Relaxed crystal structures

Ca2Au6Ge3 (P-62m), relaxed in r2SCAN:
{"group": "P-62m", "cell": {"a": 7.697, "c": 4.44}, "sites": [["Ca", "2c", "1/3", "2/3", 0], ["Au", "3f", 0.2122, 0, 0], ["Au", "3g", 0.6867, 0, 0.5], ["Ge", "3g", 0.3643, 0, 0.5]]}

Ca2Au5Zn5 (Pmmm), relaxed in r2SCAN:
{"group": "Pmmm", "cell": {"a": 4.4, "b": 5.325, "c": 9.563}, "sites": [["Ca", "1a", 0, 0, 0], ["Ca", "1g", 0, 0.5, 0.5], ["Au", "1d", 0.5, 0, 0.5], ["Au", "2q", 0, 0, 0.3158], ["Au", "2r", 0, 0.5, 0.1654], ["Zn", "1f", 0.5, 0.5, 0], ["Zn", "4v", 0.5, 0.2516, 0.2492]]}

Ca2Au6Sb (P-3m1), relaxed in r2SCAN:
{"group": "P-3m1", "cell": {"a": 6.419, "c": 5.497}, "sites": [["Ca", "2d", "1/3", "2/3", 0.1693], ["Au", "6i", 0.1891, 0.8109, 0.6727], ["Sb", "1a", 0, 0, 0]]}

Li2CaAu3 (P63/mmc), relaxed in r2SCAN:
{"group": "P6_3/mmc", "cell": {"a": 4.48, "c": 12.888}, "sites": [["Li", "4f", "1/3", "2/3", 0.0706], ["Ca", "2b", 0, 0, 0.25], ["Au", "2a", 0, 0, 0], ["Au", "4f", "1/3", "2/3", 0.63]]}

Ca2Au3As (Fmmm), relaxed in r2SCAN:
{"group": "Fmmm", "cell": {"a": 7.517, "b": 9.129, "c": 15.791}, "sites": [["Ca", "8f", 0.25, 0.25, 0.25], ["Ca", "8g", 0.2371, 0, 0], ["Au", "8i", 0, 0, 0.1722], ["Au", "16m", 0, 0.2436, 0.4143], ["As", "8i", 0, 0, 0.3357]]}

Ca2Au6Sb (P-3), relaxed in r2SCAN:
{"group": "P-3", "cell": {"a": 10.941, "c": 5.615}, "sites": [["Ca", "6g", 0.0258, 0.3431, 0.1688], ["Au", "6g", 0.0348, 0.2063, 0.6702], ["Au", "6g", 0.1067, 0.6449, 0.3221], ["Au", "6g", 0.1853, 0.5032, 0.673], ["Sb", "1a", 0, 0, 0], ["Sb", "2d", "1/3", "2/3", 0.0861]]}

Ca2Au3As (Cmce), relaxed in r2SCAN:
{"group": "Cmce", "cell": {"a": 9.1, "b": 15.866, "c": 7.313}, "sites": [["Ca", "8e", 0.25, 0.2308, 0.25], ["Ca", "8f", 0, 0.0181, 0.2386], ["Au", "8f", 0, 0.1693, 0.9579], ["Au", "16g", 0.2406, 0.084, 0.5396], ["As", "8f", 0, 0.169, 0.5383]]}
